Relaxed structures from a DFT study of the aqueous equilibrium [GeF3]⁻ + F⁻ ⇌ [GeF4]²⁻

They can include metastable forms and fragments. Learned potentials proposed many of the starting structures.

A dissolved species (3 F and 1 Ge atoms, charge -1, singlet), relaxed in B3LYP-D4 in a continuum of water:
4
pbc="F F F"
Ge -0.473 0.037 0.618
F 1.162 -0.876 0.613
F -0.971 -0.703 -1.03
F 0.283 1.542 -0.202

A dissolved species with 12 outer waters (3 F, 1 Ge, 24 H and 12 O atoms, charge -1, singlet), relaxed in B3LYP-D4 in a continuum of water:
40
pbc="F F F"
Ge -3.299 1.939 -0.532
F -1.606 2.581 -0.04
F -3.133 0.442 0.616
F -2.547 0.951 -1.968
O -1.397 0.217 2.785
H -2.097 0.33 2.111
H -0.62 0.662 2.368
O 0.526 1.536 1.291
H 0.889 0.816 0.707
H -0.195 1.944 0.765
O 0.893 -2.974 0.683
H 0.259 -2.808 1.416
H 1.183 -2.078 0.392
O 3.972 0.252 -1.182
H 3.931 0.694 -2.043
H 4.286 0.947 -0.549
O -3.067 -2.347 0.555
H -3.15 -1.374 0.493
H -2.466 -2.482 1.322
O -1.116 -3.151 -1.267
H -1.878 -2.889 -0.699
H -0.367 -3.199 -0.626
O 4.782 2.068 0.688
H 3.992 2.551 1.045
H 5.37 2.76 0.348
O 2.561 3.293 1.711
H 2.345 4.104 1.226
H 1.795 2.683 1.546
O 1.465 -0.441 -0.295
H 0.846 -0.472 -1.068
H 2.356 -0.208 -0.657
O -0.37 -0.708 -2.307
H -1.127 -0.106 -2.16
H -0.689 -1.595 -2.005
O -1.111 -2.459 2.569
H -1.185 -2.889 3.434
H -1.165 -1.48 2.742
O -3.258 1.173 -4.626
H -2.999 1.091 -3.686
H -2.613 0.631 -5.103

A dissolved species (4 F and 1 Ge atoms, charge -2, singlet), relaxed in B3LYP-D4 in a continuum of water:
5
pbc="F F F"
Ge -0.514 -0.11 -0.321
F 0.016 -2.126 -0.007
F 1.301 0.135 -0.818
F -0.158 0.116 1.529
F -0.644 1.985 -0.382

A dissolved species with 12 outer waters (4 F, 1 Ge, 24 H and 12 O atoms, charge -2, singlet), relaxed in B3LYP-D4 in a continuum of water:
41
pbc="F F F"
Ge -2.477 0.231 -1.675
F -0.583 -1.337 -0.929
F -1.016 1.244 -2.302
F -2.211 0.821 0.122
F -3.592 1.792 -1.935
O 3.121 -0.602 -2.595
H 3.73 -0.634 -1.841
H 2.603 0.236 -2.469
O 1.666 1.687 -2.289
H 0.71 1.483 -2.362
H 1.769 1.942 -1.339
O 1.355 -0.574 0.605
H 2.142 -1 0.234
H 0.61 -0.827 -0.016
O -0.931 -3.514 0.519
H -0.9 -2.692 -0.036
H -0.146 -4.014 0.206
O -0.846 3.04 0.854
H -0.931 2.974 1.834
H -1.29 2.224 0.536
O -1.126 2.43 3.556
H -1.371 1.495 3.327
H -0.261 2.364 3.986
O -1.934 -0.045 2.714
H -2.06 0.167 1.767
H -1.234 -0.744 2.724
O 0.046 -1.977 2.626
H 0.651 -1.465 2.042
H -0.345 -2.629 1.995
O 1.156 -2.573 -2.45
H 1.896 -1.925 -2.51
H 0.456 -2.09 -1.936
O 1.759 2.155 0.432
H 0.865 2.539 0.595
H 1.63 1.186 0.568
O -2.764 4.213 -0.948
H -3.065 3.353 -1.313
H -2.105 3.962 -0.27
O 1.419 -4.603 -0.644
H 1.425 -3.869 -1.313
H 2.179 -4.424 -0.07
